Relaxed structures from a DFT study of BMe3 adsorbed on Ir(111), with a quarter layer of O in fcc hollows (2×2)

They can include metastable forms and reference structures, such as a clean host or a free molecule. Learned potentials proposed many of the starting structures, and made any amorphous part.

A slab (BC3H9Ir64O4), relaxed in r2SCAN+rVV10 with the first 32 atoms held:
81
Lattice="10.8437 0 0 -5.4218 9.3909 0 0 0 29" pbc="T T F"
Ir 0 1.565 5
Ir 2.711 1.565 5
Ir 5.422 1.565 5
Ir 8.133 1.565 5
Ir -1.355 3.913 5
Ir 1.355 3.913 5
Ir 4.066 3.913 5
Ir 6.777 3.913 5
Ir -2.711 6.261 5
Ir 0 6.261 5
Ir 2.711 6.261 5
Ir 5.422 6.261 5
Ir -4.066 8.608 5
Ir -1.355 8.608 5
Ir 1.355 8.608 5
Ir 4.066 8.608 5
Ir 1.355 0.783 7.213
Ir 4.066 0.783 7.213
Ir 6.777 0.783 7.213
Ir 9.488 0.783 7.213
Ir 0 3.13 7.213
Ir 2.711 3.13 7.213
Ir 5.422 3.13 7.213
Ir 8.133 3.13 7.213
Ir -1.355 5.478 7.213
Ir 1.355 5.478 7.213
Ir 4.066 5.478 7.213
Ir 6.777 5.478 7.213
Ir -2.711 7.826 7.213
Ir 0 7.826 7.213
Ir 2.711 7.826 7.213
Ir 5.422 7.826 7.213
Ir -1.352 2.349 9.382
Ir 1.359 2.345 9.397
Ir 4.071 2.349 9.383
Ir 6.782 2.345 9.395
Ir -2.702 4.691 9.382
Ir 0 4.691 9.386
Ir 2.719 4.69 9.379
Ir 5.423 4.691 9.383
Ir -4.061 7.045 9.386
Ir -1.351 7.041 9.398
Ir 1.359 7.045 9.386
Ir 4.071 7.041 9.396
Ir -5.414 9.386 9.378
Ir -2.71 9.386 9.386
Ir 0.008 9.385 9.382
Ir 2.711 9.387 9.382
Ir 0.066 1.604 11.607
Ir 2.65 1.601 11.638
Ir 5.48 1.6 11.634
Ir 8.064 1.604 11.605
Ir 1.357 3.847 11.636
Ir 6.777 3.846 11.633
Ir -1.354 3.905 11.568
Ir 4.067 3.912 11.559
Ir -2.651 6.295 11.636
Ir -0.064 6.297 11.638
Ir 2.768 6.292 11.634
Ir 5.359 6.295 11.638
Ir -1.355 8.539 11.636
Ir 4.067 8.53 11.604
Ir -4.071 8.611 11.567
Ir 1.363 8.611 11.569
O 4.066 0.788 12.827
O 1.357 5.477 12.829
O 6.773 5.475 12.827
O 9.486 0.781 12.856
H 7.319 0.059 14.34
H -0.926 2.99 14.395
H 5.725 8.656 14.407
B 9.462 0.774 14.531
H 0.883 0.936 14.597
H 8.18 2.652 14.57
H 3.054 8.116 14.561
C 2.829 9.151 14.846
C 0.091 0.234 14.886
C 9.182 2.322 14.871
H 9.264 2.494 15.949
H 2.606 9.146 15.918
H 0.187 0.072 15.964

A slab (BC3H9Ir64O4), relaxed in r2SCAN+rVV10 with the first 32 atoms held:
81
Lattice="10.8437 0 0 -5.4218 9.3909 0 0 0 29" pbc="T T F"
Ir 0 1.565 5
Ir 2.711 1.565 5
Ir 5.422 1.565 5
Ir 8.133 1.565 5
Ir -1.355 3.913 5
Ir 1.355 3.913 5
Ir 4.066 3.913 5
Ir 6.777 3.913 5
Ir -2.711 6.261 5
Ir 0 6.261 5
Ir 2.711 6.261 5
Ir 5.422 6.261 5
Ir -4.066 8.608 5
Ir -1.355 8.608 5
Ir 1.355 8.608 5
Ir 4.066 8.608 5
Ir 1.355 0.783 7.213
Ir 4.066 0.783 7.213
Ir 6.777 0.783 7.213
Ir 9.488 0.783 7.213
Ir 0 3.13 7.213
Ir 2.711 3.13 7.213
Ir 5.422 3.13 7.213
Ir 8.133 3.13 7.213
Ir -1.355 5.478 7.213
Ir 1.355 5.478 7.213
Ir 4.066 5.478 7.213
Ir 6.777 5.478 7.213
Ir -2.711 7.826 7.213
Ir 0 7.826 7.213
Ir 2.711 7.826 7.213
Ir 5.422 7.826 7.213
Ir 1.36 2.345 9.401
Ir 6.781 2.344 9.396
Ir -1.351 2.35 9.381
Ir 4.071 2.35 9.381
Ir -2.703 4.691 9.38
Ir 0 4.69 9.38
Ir 2.719 4.691 9.378
Ir 5.423 4.692 9.382
Ir -4.063 7.044 9.382
Ir -1.35 7.041 9.396
Ir 1.359 7.046 9.393
Ir 4.069 7.042 9.397
Ir -5.414 9.386 9.378
Ir -2.711 9.386 9.381
Ir 0.008 9.386 9.385
Ir 2.71 9.386 9.394
Ir 0.059 1.597 11.634
Ir 2.653 1.599 11.635
Ir 5.477 1.615 11.622
Ir 8.075 1.611 11.628
Ir 1.357 3.845 11.634
Ir -1.352 3.912 11.56
Ir 4.068 3.912 11.559
Ir 6.779 3.852 11.632
Ir -2.657 6.291 11.631
Ir -0.068 6.289 11.627
Ir 2.775 6.287 11.626
Ir 5.364 6.294 11.635
Ir -1.37 8.536 11.62
Ir 4.075 8.54 11.628
Ir -4.064 8.608 11.559
Ir 1.359 8.606 11.598
O 4.077 0.777 12.835
O 9.483 0.782 12.832
O 1.353 5.482 12.832
O 6.777 5.479 12.839
H 0.905 8.949 13.451
H 1.475 7.517 14.412
C 1.332 8.596 14.451
H 2.269 9.133 14.595
H -1.142 7.255 14.797
H 5.914 1.871 15.072
H -2.114 8.649 15.332
B 0.06 9.104 15.251
C -1.153 8.139 15.439
C 5.508 1.171 15.811
H 4.544 1.546 16.158
H -1.126 7.777 16.478
H 6.209 1.216 16.655

A slab (BC3H9Ir64O4), relaxed in r2SCAN+rVV10 with the first 32 atoms held:
81
Lattice="10.8437 0 0 -5.4218 9.3909 0 0 0 29" pbc="T T F"
Ir 0 1.565 5
Ir 2.711 1.565 5
Ir 5.422 1.565 5
Ir 8.133 1.565 5
Ir -1.355 3.913 5
Ir 1.355 3.913 5
Ir 4.066 3.913 5
Ir 6.777 3.913 5
Ir -2.711 6.261 5
Ir 0 6.261 5
Ir 2.711 6.261 5
Ir 5.422 6.261 5
Ir -4.066 8.608 5
Ir -1.355 8.608 5
Ir 1.355 8.608 5
Ir 4.066 8.608 5
Ir 1.355 0.783 7.213
Ir 4.066 0.783 7.213
Ir 6.777 0.783 7.213
Ir 9.488 0.783 7.213
Ir 0 3.13 7.213
Ir 2.711 3.13 7.213
Ir 5.422 3.13 7.213
Ir 8.133 3.13 7.213
Ir -1.355 5.478 7.213
Ir 1.355 5.478 7.213
Ir 4.066 5.478 7.213
Ir 6.777 5.478 7.213
Ir -2.711 7.826 7.213
Ir 0 7.826 7.213
Ir 2.711 7.826 7.213
Ir 5.422 7.826 7.213
Ir -1.352 2.349 9.386
Ir 1.36 2.346 9.396
Ir 4.072 2.349 9.386
Ir 6.782 2.345 9.398
Ir -2.703 4.69 9.382
Ir 0 4.691 9.382
Ir 2.719 4.691 9.378
Ir 5.423 4.69 9.386
Ir -4.062 7.045 9.383
Ir -1.351 7.04 9.395
Ir 1.359 7.045 9.382
Ir 4.07 7.04 9.396
Ir -5.413 9.386 9.379
Ir -2.71 9.386 9.383
Ir 0.009 9.387 9.382
Ir 2.711 9.387 9.386
Ir 0.057 1.597 11.634
Ir 2.649 1.599 11.638
Ir 5.482 1.599 11.636
Ir 8.069 1.602 11.638
Ir 1.357 3.835 11.604
Ir 6.777 3.844 11.636
Ir -1.347 3.916 11.569
Ir 4.061 3.916 11.567
Ir -2.653 6.295 11.634
Ir -0.069 6.3 11.605
Ir 2.778 6.3 11.606
Ir 5.361 6.296 11.637
Ir -1.355 8.541 11.633
Ir 4.068 8.543 11.635
Ir -4.065 8.608 11.559
Ir 1.357 8.6 11.568
O 4.062 0.78 12.827
O 9.49 0.782 12.829
O 6.777 5.483 12.827
O 1.354 5.477 12.855
H -0.78 4.682 14.337
H 3.073 4.021 14.389
H 1.717 7.699 14.386
B 1.336 5.47 14.529
H 0.419 3.389 14.571
H 3.596 5.708 14.597
H -0.006 7.305 14.583
C 0.16 4.418 14.849
C 2.828 4.977 14.879
C 1.01 7.008 14.872
H -0.066 4.413 15.92
H 1.1 7.184 15.948
H 2.93 4.805 15.955

A slab (BC3H9Ir64O4), relaxed in r2SCAN+rVV10 with the first 32 atoms held:
81
Lattice="10.8437 0 0 -5.4218 9.3909 0 0 0 29" pbc="T T F"
Ir 0 1.565 5
Ir 2.711 1.565 5
Ir 5.422 1.565 5
Ir 8.133 1.565 5
Ir -1.355 3.913 5
Ir 1.355 3.913 5
Ir 4.066 3.913 5
Ir 6.777 3.913 5
Ir -2.711 6.261 5
Ir 0 6.261 5
Ir 2.711 6.261 5
Ir 5.422 6.261 5
Ir -4.066 8.608 5
Ir -1.355 8.608 5
Ir 1.355 8.608 5
Ir 4.066 8.608 5
Ir 1.355 0.783 7.213
Ir 4.066 0.783 7.213
Ir 6.777 0.783 7.213
Ir 9.488 0.783 7.213
Ir 0 3.13 7.213
Ir 2.711 3.13 7.213
Ir 5.422 3.13 7.213
Ir 8.133 3.13 7.213
Ir -1.355 5.478 7.213
Ir 1.355 5.478 7.213
Ir 4.066 5.478 7.213
Ir 6.777 5.478 7.213
Ir -2.711 7.826 7.213
Ir 0 7.826 7.213
Ir 2.711 7.826 7.213
Ir 5.422 7.826 7.213
Ir 1.358 2.346 9.398
Ir 4.07 2.348 9.383
Ir 6.783 2.346 9.396
Ir -1.352 2.351 9.393
Ir -2.703 4.691 9.384
Ir -0.001 4.691 9.394
Ir 2.719 4.69 9.378
Ir 5.422 4.691 9.381
Ir -4.062 7.046 9.381
Ir -1.351 7.04 9.396
Ir 1.36 7.046 9.38
Ir 4.071 7.04 9.401
Ir -5.413 9.387 9.379
Ir -2.709 9.388 9.383
Ir 0.008 9.386 9.38
Ir 2.711 9.385 9.38
Ir 0.064 1.591 11.627
Ir 2.653 1.599 11.636
Ir 5.476 1.595 11.632
Ir 8.065 1.593 11.627
Ir 1.364 3.844 11.628
Ir 6.762 3.841 11.62
Ir -1.352 3.911 11.597
Ir 4.068 3.912 11.559
Ir -2.656 6.311 11.621
Ir -0.058 6.306 11.628
Ir 2.77 6.293 11.634
Ir 5.364 6.294 11.635
Ir -1.354 8.547 11.632
Ir 4.068 8.541 11.634
Ir -4.065 8.607 11.559
Ir 1.358 8.607 11.56
O 4.066 0.783 12.839
O 9.485 0.787 12.833
O 1.35 5.478 12.832
O 6.788 5.472 12.835
H -1.805 4.251 13.451
H -1.262 2.829 14.438
C -1.387 3.91 14.459
H -0.441 4.434 14.596
H 6.947 2.642 14.795
H -2.138 6.602 15.036
B 8.192 4.458 15.243
H 6.013 4.022 15.431
C 6.975 3.505 15.466
C -2.607 5.93 15.763
H -3.576 6.341 16.051
H 7.062 3.101 16.485
H -1.955 5.968 16.646

A slab (BC3H9Ir64O4), relaxed in rev-vdW-DF2 with the first 32 atoms held:
81
Lattice="10.9141 0 0 -5.4571 9.4519 0 0 0 29.1885" pbc="T T F"
Ir 0 1.575 5.033
Ir 2.729 1.575 5.033
Ir 5.457 1.575 5.033
Ir 8.186 1.575 5.033
Ir -1.364 3.938 5.033
Ir 1.364 3.938 5.033
Ir 4.092 3.938 5.033
Ir 6.821 3.938 5.033
Ir -2.729 6.302 5.033
Ir 0 6.302 5.033
Ir 2.729 6.302 5.033
Ir 5.457 6.302 5.033
Ir -4.092 8.664 5.033
Ir -1.364 8.664 5.033
Ir 1.364 8.664 5.033
Ir 4.092 8.664 5.033
Ir 1.364 0.788 7.26
Ir 4.092 0.788 7.26
Ir 6.821 0.788 7.26
Ir 9.55 0.788 7.26
Ir 0 3.15 7.26
Ir 2.729 3.15 7.26
Ir 5.457 3.15 7.26
Ir 8.186 3.15 7.26
Ir -1.364 5.514 7.26
Ir 1.364 5.514 7.26
Ir 4.092 5.514 7.26
Ir 6.821 5.514 7.26
Ir -2.729 7.877 7.26
Ir 0 7.877 7.26
Ir 2.729 7.877 7.26
Ir 5.457 7.877 7.26
Ir -1.361 2.364 9.448
Ir 4.098 2.364 9.448
Ir -2.723 4.722 9.444
Ir 0 4.722 9.443
Ir 2.735 4.722 9.439
Ir 5.459 4.721 9.448
Ir -4.089 7.09 9.445
Ir 1.367 7.091 9.443
Ir -5.45 9.448 9.441
Ir -2.728 9.448 9.445
Ir 0.007 9.449 9.444
Ir 2.729 9.449 9.448
Ir 1.368 2.362 9.466
Ir 6.825 2.361 9.466
Ir -1.36 7.086 9.465
Ir 4.096 7.086 9.466
Ir -1.357 3.942 11.642
Ir 4.087 3.941 11.64
Ir -4.092 8.664 11.635
Ir 1.366 8.656 11.642
Ir 0.051 1.605 11.707
Ir 2.672 1.606 11.712
Ir 5.511 1.607 11.71
Ir 8.127 1.609 11.712
Ir 1.365 3.872 11.675
Ir 6.821 3.876 11.709
Ir -2.677 6.333 11.707
Ir -0.059 6.334 11.675
Ir 2.785 6.336 11.675
Ir 5.402 6.334 11.711
Ir -1.364 8.603 11.706
Ir 4.094 8.605 11.708
O 4.09 0.785 12.924
O 9.551 0.787 12.925
O 6.821 5.518 12.924
O 1.364 5.513 12.97
H 3.119 4.081 14.496
H -0.767 4.698 14.467
H 1.708 7.761 14.48
B 1.354 5.515 14.624
H 0.46 3.414 14.707
H 3.62 5.787 14.715
H -0.02 7.339 14.703
C 0.188 4.45 14.975
C 2.855 5.039 14.99
C 1.012 7.054 14.979
H -0.023 4.462 16.058
H 2.945 4.866 16.075
H 1.118 7.226 16.063

A slab (BC3H9Ir64O4), relaxed in vdW-DF2 with the first 32 atoms held:
81
Lattice="11.2731 0 0 -5.6365 9.7628 0 0 0 30.1484" pbc="T T F"
Ir 0 1.627 5.198
Ir 2.818 1.627 5.198
Ir 5.637 1.627 5.198
Ir 8.455 1.627 5.198
Ir -1.409 4.068 5.198
Ir 1.409 4.068 5.198
Ir 4.227 4.068 5.198
Ir 7.045 4.068 5.198
Ir -2.818 6.509 5.198
Ir 0 6.509 5.198
Ir 2.818 6.509 5.198
Ir 5.637 6.509 5.198
Ir -4.227 8.949 5.198
Ir -1.409 8.949 5.198
Ir 1.409 8.949 5.198
Ir 4.227 8.949 5.198
Ir 1.409 0.814 7.499
Ir 4.227 0.814 7.499
Ir 7.045 0.814 7.499
Ir 9.864 0.814 7.499
Ir 0 3.254 7.499
Ir 2.818 3.254 7.499
Ir 5.637 3.254 7.499
Ir 8.455 3.254 7.499
Ir -1.409 5.695 7.499
Ir 1.409 5.695 7.499
Ir 4.227 5.695 7.499
Ir 7.045 5.695 7.499
Ir -2.818 8.136 7.499
Ir 0 8.136 7.499
Ir 2.818 8.136 7.499
Ir 5.637 8.136 7.499
Ir -1.407 2.441 9.747
Ir 4.23 2.441 9.747
Ir -2.811 4.877 9.742
Ir 0 4.879 9.746
Ir 2.826 4.877 9.741
Ir 5.637 4.879 9.747
Ir -4.225 7.323 9.746
Ir 1.411 7.323 9.745
Ir -5.629 9.758 9.741
Ir -2.818 9.761 9.746
Ir 0.008 9.759 9.742
Ir 2.818 9.761 9.747
Ir 1.409 2.439 9.767
Ir 7.046 2.441 9.77
Ir -1.41 7.323 9.766
Ir 4.228 7.323 9.767
Ir -1.405 4.068 12.007
Ir 4.228 4.067 12.007
Ir -4.225 8.948 12.005
Ir 1.411 8.946 12.007
Ir 0.093 1.681 12.112
Ir 2.716 1.685 12.114
Ir 5.73 1.682 12.113
Ir 8.353 1.686 12.115
Ir 1.409 3.953 12.101
Ir 7.045 3.959 12.113
Ir -2.726 6.564 12.112
Ir -0.108 6.571 12.101
Ir 2.918 6.567 12.101
Ir 5.535 6.568 12.114
Ir -1.41 8.841 12.112
Ir 4.228 8.842 12.113
O 4.224 0.814 13.243
O 9.863 0.815 13.243
O 1.406 5.696 13.225
O 7.043 5.698 13.243
H -0.648 4.828 15.326
H 1.631 7.893 15.343
H 3.146 4.383 15.371
H 0.602 3.583 15.567
H 3.596 6.091 15.591
H -0.075 7.431 15.559
B 1.373 5.703 15.811
C 0.262 4.575 15.884
C 2.903 5.306 15.911
C 0.95 7.228 15.888
H -0.054 4.476 16.933
H 1.008 7.544 16.94
H 3.133 5.099 16.967
